Relaxed structures: P-1 Nb2Se9(001) on I4/mcm Ba3TiS5(001)

1 cell of Nb2Se9(001) on 1 of Ba3TiS5(001), with [010] along [100]; the film is strained by +4.0% and −0.6% in the plane and −1.2% along its normal. The learned potential PET-MAD placed the film on the substrate, for up to three pairs of terminations. DFT then relaxed up to 6 Å on each side of the interface, with the rest of the substrate held and the rest of the film rigid, and the same atoms of each slab alone.

The interface (18 Ba, 12 Nb, 30 S, 54 Se and 6 Ti atoms), relaxed in r2SCAN+rVV10:
120
Lattice="8.4275 0 0 0 8.4275 0 0 0 61.44" pbc="T T F"
S 3.976 4.101 6.91
Ba 3.47 6.873 7.186
Ba 1.348 3.05 7.297
S 2.66 0.915 9.05
S 1.265 5.568 9.091
S 7.304 2.8 9.236
S 5.559 7.115 9.3
Ti 0.041 4.239 10.477
Ba 4.325 4.189 10.501
Ti 4.16 8.4 10.483
Ba 8.389 0.002 10.789
S 5.363 1.309 11.842
S 1.359 3.022 11.844
S 7.19 5.414 11.913
S 2.994 7.146 11.924
S 0 0 13.977
Ba 2.854 1.36 13.977
Ba 7.067 2.854 13.977
S 4.214 4.214 13.977
Ba 1.36 5.574 13.977
Ba 5.574 7.067 13.977
S 5.47 1.257 16.085
S 1.257 2.957 16.085
S 7.171 5.47 16.085
S 2.957 7.171 16.085
Ba 0 0 17.445
Ti 4.214 0 17.445
Ti 0 4.214 17.445
Ba 4.214 4.214 17.445
S 2.957 1.257 18.804
S 7.171 2.957 18.804
S 1.257 5.47 18.804
S 5.47 7.171 18.804
S 0 0 20.912
Ba 5.574 1.36 20.912
Ba 1.36 2.854 20.912
S 4.214 4.214 20.912
Ba 7.067 5.574 20.912
Ba 2.854 7.067 20.912
S 2.934 1.211 22.963
S 7.258 2.957 23.012
S 1.266 5.472 22.966
S 5.396 7.126 23.005
Ba 8.376 8.383 24.197
Ba 4.312 4.203 24.256
Ti 0.084 4.22 24.409
Ti 4.139 8.388 24.399
S 5.468 1.312 25.555
S 7.242 5.553 25.659
S 1.538 3.107 25.755
S 2.728 7.293 25.8
Ba 3.342 1.376 27.738
Ba 0.972 5.394 27.836
S 3.973 4.338 27.854
Se 0.33 0.18 28.021
Se 7.563 2.192 28.446
Se 4.993 7.393 29.002
Se 5.678 4.397 29.245
Nb 6.886 0.182 29.837
Se 7.929 6.41 30.674
Se 5.265 2.029 30.782
Se 2.939 5.155 31.259
Nb 5.408 6.14 31.383
Se 6.154 0.232 32.269
Se 3.16 7.156 32.419
Se 6.128 3.936 32.591
Se 2.847 2.499 33.284
Nb 3.92 4.97 33.725
Se 6.291 5.985 33.888
Se 4.101 1.296 34.889
Se 0.595 0.358 35.114
Se 1.581 5.135 35.134
Se 7.863 2.367 35.26
Nb 1.983 2.506 35.871
Se 4.429 3.664 35.992
Se 3.507 6.133 36.076
Se 6.955 6.019 37.338
Se 6.037 0.032 37.411
Nb 0.043 1.212 37.554
Se 2.593 1.332 38.16
Se 1.451 3.347 38.317
Se 0.457 7.004 38.281
Se 6.357 2.43 38.537
Se 4.086 6.069 39.627
Nb 6.539 7.105 39.696
Se 7.557 1.171 40.154
Se 7.434 4.838 40.74
Se 4.394 8.005 40.899
Se 4.274 3.256 41.499
Nb 5.295 5.743 41.954
Se 7.745 6.772 42.015
Se 5.472 2.003 43.123
Se 1.967 1.065 43.348
Se 2.953 5.842 43.367
Se 0.807 3.074 43.493
Nb 3.354 3.213 44.104
Se 5.801 4.371 44.226
Se 4.878 6.84 44.309
Se 7.408 0.739 45.645
Se 8.326 6.726 45.572
Nb 1.414 1.919 45.787
Se 3.965 2.039 46.393
Se 1.828 7.711 46.514
Se 2.822 4.054 46.55
Se 7.729 3.137 46.77
Se 5.589 6.788 47.864
Nb 7.953 7.868 47.945
Se 0.512 1.942 48.392
Se 5.745 0.392 49.034
Se 0.351 5.625 49.092
Se 5.293 4.359 49.929
Se 0.765 7.595 50.24
Nb 6.685 6.702 50.314
Se 5.951 2.213 51.229
Se 4.506 6.936 51.808
Se 6.283 8.341 52.442
Nb 5.557 4.449 52.466
Se 7.728 5.42 52.596
Se 3.976 4.657 54.419
Se 5.528 2.939 54.536

The strained slab of P-1 Nb2Se9(001) alone (12 Nb and 54 Se atoms), relaxed in r2SCAN+rVV10:
66
Lattice="8.4275 0 0 0 8.4275 0 0 0 40.32" pbc="T T F"
Se 6.943 2.034 6.644
Se 8.177 0.082 6.756
Se 4.543 7.467 8.159
Se 5.594 4.607 8.369
Nb 6.435 0.422 8.536
Se 5.018 2.531 9.377
Se 7.843 7.008 9.903
Se 2.846 5.266 10.468
Nb 5.344 6.238 10.525
Se 6.637 0.211 11.082
Se 6.091 3.961 11.565
Se 3.175 7.223 11.68
Se 2.91 2.467 12.378
Nb 3.96 4.955 12.821
Se 6.352 5.921 12.962
Se 4.168 1.262 13.989
Se 0.662 0.324 14.214
Se 1.648 5.101 14.233
Se 7.93 2.333 14.359
Nb 2.05 2.472 14.97
Se 4.496 3.63 15.092
Se 3.574 6.099 15.175
Se 7.022 5.985 16.438
Se 6.104 8.425 16.511
Nb 0.11 1.178 16.653
Se 2.66 1.298 17.259
Se 1.518 3.313 17.416
Se 0.524 6.97 17.38
Se 6.424 2.396 17.636
Se 4.153 6.035 18.727
Nb 6.606 7.071 18.795
Se 7.624 1.137 19.253
Se 7.5 4.804 19.839
Se 4.461 7.971 19.998
Se 4.341 3.222 20.598
Nb 5.361 5.709 21.054
Se 7.812 6.738 21.114
Se 5.539 1.969 22.222
Se 2.034 1.031 22.447
Se 3.019 5.808 22.467
Se 0.874 3.04 22.592
Nb 3.421 3.179 23.203
Se 5.868 4.337 23.325
Se 4.945 6.806 23.408
Se 7.475 0.705 24.744
Se 8.393 6.692 24.671
Nb 1.481 1.885 24.887
Se 4.032 2.005 25.492
Se 2.889 4.02 25.649
Se 1.895 7.677 25.614
Se 7.796 3.103 25.87
Se 5.656 6.754 26.963
Nb 8.02 7.834 27.044
Se 0.579 1.908 27.492
Se 5.811 0.358 28.133
Se 0.417 5.591 28.191
Se 5.36 4.325 29.028
Se 0.832 7.561 29.34
Nb 6.752 6.668 29.413
Se 6.018 2.179 30.329
Se 4.572 6.902 30.907
Se 6.35 8.307 31.541
Nb 5.623 4.415 31.565
Se 7.794 5.386 31.695
Se 4.043 4.623 33.518
Se 5.595 2.905 33.636
